Relaxed structures from a DFT study of these cases:
- the reaction Al(py)* + pyridine(g) → Al(py)2* (py = pyridine) at a top Al atom (originally bonded to 2 O and 2 F) on amorphous Al2O3 with 7.2 F per nm²
- the reaction Al(py)2* + 3 F* → Al vacancy + AlF3(py)2(g) (py = pyridine) at a top Al atom (originally bonded to 2 O and 2 F) on amorphous Al2O3 with 7.2 F per nm²
- the reaction Al* + 3 F* → Al vacancy + AlF3(g) at a top Al atom (originally bonded to 2 O and 2 F) on amorphous Al2O3 with 7.2 F per nm²
- the reaction Al* + 3 F* + 2 pyridine(g) → Al vacancy + AlF3(py)2(g) (py = pyridine) at a top Al atom (originally bonded to 2 O and 2 F) on amorphous Al2O3 with 7.2 F per nm²
- a top Al atom (originally bonded to 2 O and 2 F) carrying 1 py (py = pyridine) on amorphous Al2O3 with 7.2 F per nm²
- a top Al atom (originally bonded to 2 O and 2 F) carrying 2 py (py = pyridine) on amorphous Al2O3 with 7.2 F per nm²

They can include metastable forms and reference structures, such as a clean host or a free molecule. Learned potentials proposed many of the starting structures, and made any amorphous part.

A slab (Al36C10F8H16N2O53), relaxed in r2SCAN+rVV10 with the first 52 atoms held:
125
Lattice="10.3634 0 0 -0.0736 10.699 0 0 0 30" pbc="T T F"
H 0.559 4.656 6
H 9.607 0.713 6.199
H 5.632 10.403 6.731
O 0.467 5.129 6.829
O 9.748 10.666 6.761
H 9.216 6.821 7.071
O 5.081 10.394 7.52
H 5.85 3.325 7.611
H 1.074 0.032 7.696
O 8.667 6.339 7.703
O 9.895 2.857 7.856
O 7.309 9.059 7.923
O 7.394 1.112 8.008
O 5.21 2.731 8.013
O 2.407 3.369 8.13
Al 9.449 4.684 8.081
Al 1.776 5.05 8.104
O 2.843 6.349 8.106
Al 8.641 10.293 8.097
O 1.708 0.529 8.281
Al 1.059 2.227 8.485
Al 5.694 1.061 8.626
O 7.882 4.029 8.639
O 9.609 8.793 8.656
Al 8.473 2.212 8.85
Al 5.698 9.097 8.78
Al 8.071 7.672 8.858
O 3.776 9.044 9.201
Al 3.864 3.176 9.336
O 0.419 4.942 9.326
O 9.387 0.712 9.424
Al 3.141 7.388 9.432
O 4.031 1.361 9.509
O 6.329 7.542 9.528
Al 2.936 10.63 9.5
O 5.972 10.427 9.972
Al 6.879 4.149 10.114
O 0.801 2.328 10.245
O 5.134 4.168 10.174
Al 10.305 8.272 10.16
O 1.593 7.613 10.329
O 9.011 7.104 10.36
O 7.605 2.534 10.503
O 2.728 4.054 10.619
Al 0.226 0.58 10.739
O 4.096 6.629 10.674
Al 0.954 4.024 10.781
O 1.936 10.629 10.955
O 7.274 5.504 11.122
Al 5.875 6.843 11.183
O 9.971 9.604 11.252
Al 4.009 4.947 11.604
Al 5.939 10.085 11.648
Al 8.887 5.881 11.686
O 10.04 4.476 11.899
Al 1.97 7.362 12.041
Al 8.089 1.855 12.074
O 9.797 1.295 12.219
O 6.37 8.441 12.243
O 2.364 5.772 12.414
O 6.99 0.539 12.564
O 5.283 5.886 12.586
O 4.46 10.551 12.566
O 0.336 7.552 12.731
Al 2.611 10.452 12.684
Al 10.051 9.215 12.954
O 2.797 8.58 13.059
O 2.381 1.546 13.177
O 8.014 3.19 13.195
O 3.685 3.971 13.164
O 8.725 5.923 13.463
Al 0.643 1.348 13.55
O 0.904 10.302 13.603
Al 9.562 4.214 13.775
Al 5.569 0.533 13.896
O 5.471 2.282 13.976
Al 3.664 2.465 14.047
Al 2.418 4.975 14.019
Al 7.067 8.534 13.967
O 8.799 8.662 13.992
Al 5.231 5.961 14.299
Al 10.074 6.813 14.306
O 0.675 5.24 14.395
O 10.325 2.604 14.519
Al 6.875 3.216 14.552
Al 2.812 7.909 14.714
O 3.512 6.284 14.793
F 4.004 0.755 14.927
O 6.499 7.132 14.866
O 6.485 10.057 14.882
O 6.126 4.693 15.093
F 1.124 7.737 15.188
F 2.736 3.434 15.256
O 8.608 4.214 15.419
O 7.481 2.002 15.73
Al 7.586 5.722 15.659
F 9.229 0.465 15.815
F 9.107 6.766 15.824
F 3.556 8.896 15.804
Al 9.202 2.558 15.904
Al 7.447 0.28 16.16
H 7 8.104 17.152
N 5.76 0.735 17.316
H 6.105 2.777 17.332
F 7.175 5.8 17.3
H 5.132 9.447 17.386
F 9.798 2.524 17.469
C 5.383 2.008 17.563
C 4.821 10.456 17.613
N 7.966 9.86 17.683
C 7.627 8.581 17.895
C 3.625 0.001 18.107
C 4.132 2.329 18.05
H 3.872 3.37 18.187
H 9.12 0.808 18.349
C 3.223 1.311 18.307
H 2.883 9.866 18.269
H 2.216 1.542 18.635
C 8.767 10.483 18.574
C 8.069 7.875 19.003
H 7.785 6.838 19.088
C 9.231 9.844 19.704
C 8.878 8.518 19.924
H 9.866 10.385 20.394
H 9.24 7.99 20.798

A slab (Al36C10F8H16N2O53), relaxed in r2SCAN+rVV10 with the first 52 atoms held:
125
Lattice="10.3634 0 0 -0.0736 10.699 0 0 0 30" pbc="T T F"
H 0.559 4.656 6
H 9.607 0.713 6.199
H 5.632 10.403 6.731
O 0.467 5.129 6.829
O 9.748 10.666 6.761
H 9.216 6.821 7.071
O 5.081 10.394 7.52
H 5.85 3.325 7.611
H 1.074 0.032 7.696
O 8.667 6.339 7.703
O 9.895 2.857 7.856
O 7.309 9.059 7.923
O 7.394 1.112 8.008
O 5.21 2.731 8.013
O 2.407 3.369 8.13
Al 9.449 4.684 8.081
Al 1.776 5.05 8.104
O 2.843 6.349 8.106
Al 8.641 10.293 8.097
O 1.708 0.529 8.281
Al 1.059 2.227 8.485
Al 5.694 1.061 8.626
O 7.882 4.029 8.639
O 9.609 8.793 8.656
Al 8.473 2.212 8.85
Al 5.698 9.097 8.78
Al 8.071 7.672 8.858
O 3.776 9.044 9.201
Al 3.864 3.176 9.336
O 0.419 4.942 9.326
O 9.387 0.712 9.424
Al 3.141 7.388 9.432
O 4.031 1.361 9.509
O 6.329 7.542 9.528
Al 2.936 10.63 9.5
O 5.972 10.427 9.972
Al 6.879 4.149 10.114
O 0.801 2.328 10.245
O 5.134 4.168 10.174
Al 10.305 8.272 10.16
O 1.593 7.613 10.329
O 9.011 7.104 10.36
O 7.605 2.534 10.503
O 2.728 4.054 10.619
Al 0.226 0.58 10.739
O 4.096 6.629 10.674
Al 0.954 4.024 10.781
O 1.936 10.629 10.955
O 7.274 5.504 11.122
Al 5.875 6.843 11.183
O 9.971 9.604 11.252
Al 4.009 4.947 11.604
Al 5.932 10.094 11.647
Al 8.89 5.88 11.67
O 10.032 4.472 11.889
Al 1.986 7.359 12.043
Al 8.087 1.868 12.086
O 9.79 1.293 12.226
O 6.362 8.436 12.223
O 2.37 5.762 12.413
O 6.968 0.562 12.559
O 5.283 5.877 12.588
O 4.45 10.556 12.558
O 0.345 7.546 12.708
Al 2.599 10.456 12.695
Al 10.05 9.202 12.945
O 2.815 8.567 13.083
O 2.348 1.533 13.234
O 8.004 3.194 13.231
O 3.694 3.964 13.181
O 8.716 5.916 13.438
Al 0.58 1.313 13.607
O 0.919 10.269 13.588
Al 9.559 4.245 13.751
Al 5.56 0.512 13.902
Al 7.06 8.475 13.932
Al 2.403 4.973 14.022
O 8.801 8.573 13.959
O 5.458 2.257 14.069
Al 3.643 2.458 14.071
Al 5.215 5.916 14.303
Al 10.032 6.837 14.284
O 0.662 5.272 14.389
O -0.007 2.681 14.509
Al 6.878 3.181 14.609
Al 2.785 7.897 14.737
O 3.501 6.279 14.803
O 6.507 10.011 14.822
F 4.003 0.672 14.936
O 6.474 7.105 14.858
F 9.285 0.344 15.048
O 6.127 4.672 15.132
F 1.082 7.745 15.175
F 2.725 3.438 15.271
O 8.61 4.273 15.465
O 7.61 1.94 15.721
Al 7.541 5.754 15.717
F 9.08 6.778 15.818
Al 7.743 0.154 15.922
Al 9.242 2.685 15.886
F 3.374 8.871 15.941
H 0.144 10.279 16.547
H 4.883 9.905 16.722
N 8.652 9.578 17.128
C 9.999 9.583 17.195
F 9.842 2.172 17.357
F 7.167 5.877 17.358
N 6.429 0.436 17.488
C 5.113 10.637 17.481
H 6.908 8.661 17.771
C 7.983 8.689 17.886
C 0.336 8.734 18.028
H 1.417 8.76 18.013
H 3.144 10.652 18.297
C 4.216 0.36 18.377
C 6.758 1.348 18.422
H 7.773 1.727 18.39
C 8.618 7.818 18.748
C 10 7.842 18.827
C 4.547 1.315 19.323
H 8.025 7.1 19.294
C 5.849 1.803 19.356
H 0.163 7.156 19.479
H 3.803 1.682 20.019
H 6.155 2.55 20.075

A slab (Al36C10F8H16N2O53), relaxed in r2SCAN+rVV10 with the first 52 atoms held:
125
Lattice="10.3634 0 0 -0.0736 10.699 0 0 0 30" pbc="T T F"
H 0.559 4.656 6
H 9.607 0.713 6.199
H 5.632 10.403 6.731
O 0.467 5.129 6.829
O 9.748 10.666 6.761
H 9.216 6.821 7.071
O 5.081 10.394 7.52
H 5.85 3.325 7.611
H 1.074 0.032 7.696
O 8.667 6.339 7.703
O 9.895 2.857 7.856
O 7.309 9.059 7.923
O 7.394 1.112 8.008
O 5.21 2.731 8.013
O 2.407 3.369 8.13
Al 9.449 4.684 8.081
Al 1.776 5.05 8.104
O 2.843 6.349 8.106
Al 8.641 10.293 8.097
O 1.708 0.529 8.281
Al 1.059 2.227 8.485
Al 5.694 1.061 8.626
O 7.882 4.029 8.639
O 9.609 8.793 8.656
Al 8.473 2.212 8.85
Al 5.698 9.097 8.78
Al 8.071 7.672 8.858
O 3.776 9.044 9.201
Al 3.864 3.176 9.336
O 0.419 4.942 9.326
O 9.387 0.712 9.424
Al 3.141 7.388 9.432
O 4.031 1.361 9.509
O 6.329 7.542 9.528
Al 2.936 10.63 9.5
O 5.972 10.427 9.972
Al 6.879 4.149 10.114
O 0.801 2.328 10.245
O 5.134 4.168 10.174
Al 10.305 8.272 10.16
O 1.593 7.613 10.329
O 9.011 7.104 10.36
O 7.605 2.534 10.503
O 2.728 4.054 10.619
Al 0.226 0.58 10.739
O 4.096 6.629 10.674
Al 0.954 4.024 10.781
O 1.936 10.629 10.955
O 7.274 5.504 11.122
Al 5.875 6.843 11.183
O 9.971 9.604 11.252
Al 4.009 4.947 11.604
Al 5.935 10.083 11.638
Al 8.879 5.908 11.675
O 10.037 4.531 11.87
Al 1.982 7.355 12.045
Al 8.11 1.843 12.076
O 6.373 8.442 12.241
O 9.793 1.232 12.277
O 2.378 5.756 12.414
O 4.446 10.564 12.525
O 6.963 0.548 12.57
O 5.287 5.881 12.588
O 0.337 7.561 12.72
Al 2.592 10.452 12.687
Al 10.051 9.222 12.939
O 2.847 8.547 13.063
O 8.017 3.194 13.174
O 3.711 3.95 13.185
O 2.372 1.509 13.276
O 8.724 5.962 13.46
O 0.957 10.229 13.554
Al 0.604 1.274 13.728
Al 9.588 4.286 13.699
Al 5.538 0.526 13.85
Al 2.414 4.97 14.023
Al 7.064 8.513 13.953
O 8.796 8.699 14.006
Al 3.663 2.455 14.091
O 5.518 2.253 14.167
O 0.114 2.859 14.309
Al 5.238 5.915 14.303
Al 10.09 6.859 14.306
O 0.693 5.338 14.405
Al 6.998 3.193 14.612
Al 2.828 7.894 14.72
O 3.525 6.262 14.805
F 4.01 0.672 14.921
O 6.506 7.112 14.86
O 6.407 10.031 14.877
O 6.162 4.663 15.112
F 1.13 7.794 15.2
F 2.762 3.446 15.301
F 10.151 0.832 15.414
O 8.606 4.179 15.392
Al 7.606 5.716 15.642
O 7.779 1.848 15.702
Al 9.48 2.582 15.772
F 9.119 6.764 15.821
F 3.556 8.835 15.87
Al 7.16 0.311 16.175
H 7.187 8.216 17.002
N 5.65 0.859 17.291
F 10.072 2.689 17.347
H 6.172 2.871 17.254
F 7.221 5.832 17.296
H 4.868 9.616 17.395
N 8.156 10.013 17.414
C 5.373 2.172 17.466
C 7.944 8.697 17.612
C 4.624 10.654 17.574
C 4.126 2.608 17.857
H 3.939 3.67 17.927
C 3.427 0.324 17.971
H 9.313 1.01 17.968
C 3.121 1.672 18.08
H 2.607 10.253 18.11
C 9.089 10.652 18.154
H 2.11 2 18.299
C 8.666 7.973 18.541
H 8.461 6.915 18.621
C 9.84 9.984 19.096
C 9.632 8.624 19.29
H 0.214 10.535 19.664
H 10.221 8.076 20.016

A slab (Al36C10F8H16N2O53), relaxed in r2SCAN+rVV10 with the first 52 atoms held:
125
Lattice="10.3634 0 0 -0.0736 10.699 0 0 0 30" pbc="T T F"
H 0.559 4.656 6
H 9.607 0.713 6.199
H 5.632 10.403 6.731
O 0.467 5.129 6.829
O 9.748 10.666 6.761
H 9.216 6.821 7.071
O 5.081 10.394 7.52
H 5.85 3.325 7.611
H 1.074 0.032 7.696
O 8.667 6.339 7.703
O 9.895 2.857 7.856
O 7.309 9.059 7.923
O 7.394 1.112 8.008
O 5.21 2.731 8.013
O 2.407 3.369 8.13
Al 9.449 4.684 8.081
Al 1.776 5.05 8.104
O 2.843 6.349 8.106
Al 8.641 10.293 8.097
O 1.708 0.529 8.281
Al 1.059 2.227 8.485
Al 5.694 1.061 8.626
O 7.882 4.029 8.639
O 9.609 8.793 8.656
Al 8.473 2.212 8.85
Al 5.698 9.097 8.78
Al 8.071 7.672 8.858
O 3.776 9.044 9.201
Al 3.864 3.176 9.336
O 0.419 4.942 9.326
O 9.387 0.712 9.424
Al 3.141 7.388 9.432
O 4.031 1.361 9.509
O 6.329 7.542 9.528
Al 2.936 10.63 9.5
O 5.972 10.427 9.972
Al 6.879 4.149 10.114
O 0.801 2.328 10.245
O 5.134 4.168 10.174
Al 10.305 8.272 10.16
O 1.593 7.613 10.329
O 9.011 7.104 10.36
O 7.605 2.534 10.503
O 2.728 4.054 10.619
Al 0.226 0.58 10.739
O 4.096 6.629 10.674
Al 0.954 4.024 10.781
O 1.936 10.629 10.955
O 7.274 5.504 11.122
Al 5.875 6.843 11.183
O 9.971 9.604 11.252
Al 4.009 4.947 11.604
Al 5.904 10.083 11.638
Al 8.899 5.88 11.684
O 10.034 4.456 11.902
Al 8.068 1.834 12.068
Al 1.929 7.374 12.058
O 9.787 1.313 12.212
O 6.369 8.442 12.174
O 2.389 5.808 12.466
O 4.426 10.562 12.549
O 6.942 0.55 12.56
O 5.291 5.881 12.607
O 0.234 7.487 12.717
Al 2.573 10.421 12.68
O 2.68 8.611 13.046
Al 9.971 9.19 12.958
O 3.656 3.904 13.102
O 2.332 1.507 13.186
O 8.011 3.16 13.215
O 8.78 5.844 13.507
Al 0.61 1.281 13.564
O 0.835 10.259 13.618
Al 9.619 4.041 13.76
Al 5.533 0.538 13.883
Al 6.923 8.601 13.949
O 8.627 8.902 13.941
O 5.431 2.281 14.009
Al 3.627 2.426 14.021
Al 2.513 4.937 14.037
Al 5.268 6.119 14.324
Al -0.039 6.628 14.298
F 4.787 8.195 14.271
O 0.741 5.034 14.36
O 10.282 2.468 14.6
Al 6.845 3.167 14.572
Al 3.068 7.942 14.714
O 6.742 7.094 14.849
F 3.964 0.713 14.913
O 3.543 6.183 14.883
O 6.403 10.111 14.91
O 6.242 4.757 15.028
Al 7.823 5.716 15.071
F 1.264 7.562 15.082
F 2.793 3.384 15.268
O 8.672 4.179 15.436
O 7.486 1.924 15.694
F 9.249 6.702 15.742
Al 9.171 2.524 16.005
Al 7.53 0.16 16.135
F 3.157 8.881 16.112
F 9.279 0.508 16.21
H 4.59 10.257 16.804
H 5.926 8.501 16.988
N 7.884 9.144 17.169
C 6.89 8.276 17.426
H 9.884 9.582 17.404
C 4.967 0.242 17.587
N 6.257 0.611 17.634
F 9.599 2.677 17.621
C 9.106 8.881 17.668
C 7.076 7.136 18.187
H 6.242 6.464 18.345
H 2.997 0.438 18.37
C 9.363 7.769 18.447
C 4.029 0.742 18.477
C 6.659 1.475 18.584
H 7.704 1.769 18.562
C 8.335 6.876 18.711
H 0.006 7.595 18.803
H 8.518 5.98 19.292
C 4.439 1.634 19.453
C 5.781 1.995 19.515
H 3.724 2.051 20.152
H 6.145 2.688 20.262
